Relaxed structures from a DFT study of a free-standing 0.72 nm thick (100) film of NiSi2 (Fm-3m); 5 atomic layers, both faces Si-terminated

They can include metastable forms, forms that only their symmetry keeps from distorting, and reference structures, such as a clean host or a free molecule. Many lattices were held, and may come from another functional.

A film (2 Ni and 6 Si atoms), relaxed in PBEsol:
8
Lattice="3.8064 0 0 0 3.8064 0 0 0 20.4" pbc="T T F"
Si 1.903 0 7.457
Si 0 1.903 7.457
Ni 1.903 1.903 8.929
Si 1.903 0 10.2
Si 0 1.903 10.2
Ni 0 0 11.471
Si 1.903 0 12.943
Si 0 1.903 12.943

A film (2 Ni and 6 Si atoms), relaxed in r2SCAN:
8
Lattice="3.8064 0 0 0 3.8064 0 0 0 20.4" pbc="T T F"
Si 1.903 0 7.458
Si 0 1.903 7.458
Ni 1.903 1.903 8.926
Si 1.903 0 10.2
Si 0 1.903 10.2
Ni 0 0 11.474
Si 1.903 0 12.942
Si 0 1.903 12.942
